Relaxed surfaces of SrPtGa (Pnma)

Miller indices refer to the conventional cell with roughly a = 7.3 Å, b = 4.5 Å, c = 8.0 Å. A slab's termination, or an adsorbate's site, needn't be the most stable one. Unless it was free, the lattice is the bulk crystal's, which may come from another functional.

A (101) slab (8 Ga, 8 Pt and 8 Sr atoms), relaxed in r2SCAN:
24
Lattice="4.5889 0 0 0 10.6984 0 0 0 24.2177" pbc="T T F"
Sr 3.442 1.764 7.582
Sr 1.147 7.279 7.66
Ga 3.442 4.993 8.272
Pt 1.147 10.356 8.356
Pt 1.147 3.966 8.871
Ga 3.442 9.45 8.871
Pt 3.442 7.032 9.822
Ga 1.147 1.59 9.899
Ga 1.147 5.907 10.703
Pt 3.442 0.625 10.984
Sr 3.442 3.718 11.107
Sr 1.147 9.195 11.181
Sr 3.442 7.002 13.036
Sr 1.147 1.78 13.111
Pt 1.147 4.873 13.234
Ga 3.442 10.29 13.514
Ga 3.442 3.908 14.318
Pt 1.147 9.164 14.396
Pt 3.442 1.532 15.346
Ga 1.147 6.747 15.347
Ga 1.147 0.506 15.945
Pt 3.442 5.841 15.862
Sr 1.147 3.734 16.636
Sr 3.442 8.917 16.558
